Relaxed structures: Pmmn Ag3Sn(100) on R-3c InF3(01-12)

1 cell of Ag3Sn(100) on 1 of InF3(01-12), with [001] along [2-1-10]; the film is strained by −1.6% and −4.6% in the plane and +4.0% along its normal. The learned potential PET-MAD placed the film on the substrate, for up to three pairs of terminations. DFT then relaxed up to 6 Å on each side of the interface, with the rest of the substrate held and the rest of the film rigid, and the same atoms of each slab alone.

The interface (15 Ag, 30 F, 10 In and 5 Sn atoms), relaxed in r2SCAN+rVV10:
60
Lattice="5.0827 0 0 0 5.7461 0 0 0 44.8" pbc="T T F"
F 1.65 5.462 7.171
F 3.549 3.515 8.342
F 4.266 0.676 8.432
In 2.543 5.303 8.895
In 5.052 2.406 9.143
F 1.706 1.412 9.55
F 0.923 4.131 9.621
F 3.249 5.039 10.862
F 4.193 2.148 10.986
F 0.872 0.093 12.221
F 1.653 2.966 12.225
In 0 1.875 12.826
In 2.541 4.748 12.826
F 3.409 0.795 13.426
F 4.215 3.668 13.426
F 0.805 1.563 14.718
F 1.736 4.436 14.718
F 3.409 2.33 16.011
F 4.215 5.204 16.011
In 0 1.25 16.61
In 2.541 4.123 16.61
F 1.673 0.17 17.21
F 0.868 3.043 17.21
F 4.277 0.938 18.503
F 3.347 3.811 18.503
F 1.673 1.705 19.795
F 0.868 4.579 19.795
In 0.009 0.621 20.423
In 2.546 3.499 20.355
F 4.186 2.401 21.005
F 3.408 5.282 20.968
F 1.696 3.202 22.211
F 0.735 0.342 22.363
F 3.433 1.055 23.578
F 4.296 3.989 23.575
In 2.595 2.889 24.018
In 0.023 0.027 24.328
F 0.892 1.922 24.75
F 1.833 4.711 24.71
F 3.3 2.604 25.938
Sn 4.912 5.513 27.308
Ag 2.35 1.158 27.648
Ag 5.05 2.652 27.567
Ag 2.352 4.146 27.627
Ag 0.616 1.187 29.96
Ag 0.624 4.099 29.963
Ag 3.17 5.518 30.001
Sn 3.161 2.647 30.078
Ag 2.284 1.21 32.46
Ag 4.874 2.641 32.461
Ag 2.287 4.072 32.462
Sn 4.839 5.514 32.461
Sn 3.145 2.643 34.924
Ag 0.612 1.18 34.963
Ag 0.612 4.105 34.963
Ag 3.164 5.515 34.957
Ag 2.304 1.205 37.388
Ag 4.868 2.643 37.434
Ag 2.305 4.081 37.389
Sn 4.867 5.517 37.635

The strained slab of Pmmn Ag3Sn(100) alone (15 Ag and 5 Sn atoms), relaxed in r2SCAN+rVV10:
20
Lattice="5.0827 0 0 0 5.7461 0 0 0 24" pbc="T T F"
Sn 4.916 5.539 6.902
Ag 2.362 1.225 7.044
Ag 4.924 2.666 6.998
Ag 2.362 4.107 7.044
Ag 0.661 1.213 9.496
Sn 3.195 2.665 9.529
Ag 0.661 4.117 9.498
Ag 3.194 5.538 9.51
Ag 2.345 1.235 12
Ag 4.936 2.665 12.001
Ag 2.349 4.096 12.001
Sn 4.9 5.538 12
Ag 0.673 1.204 14.503
Sn 3.206 2.667 14.463
Ag 0.673 4.13 14.502
Ag 3.225 5.539 14.496
Ag 2.365 1.23 16.927
Ag 2.366 4.105 16.928
Ag 4.929 2.667 16.973
Sn 4.928 5.541 17.175
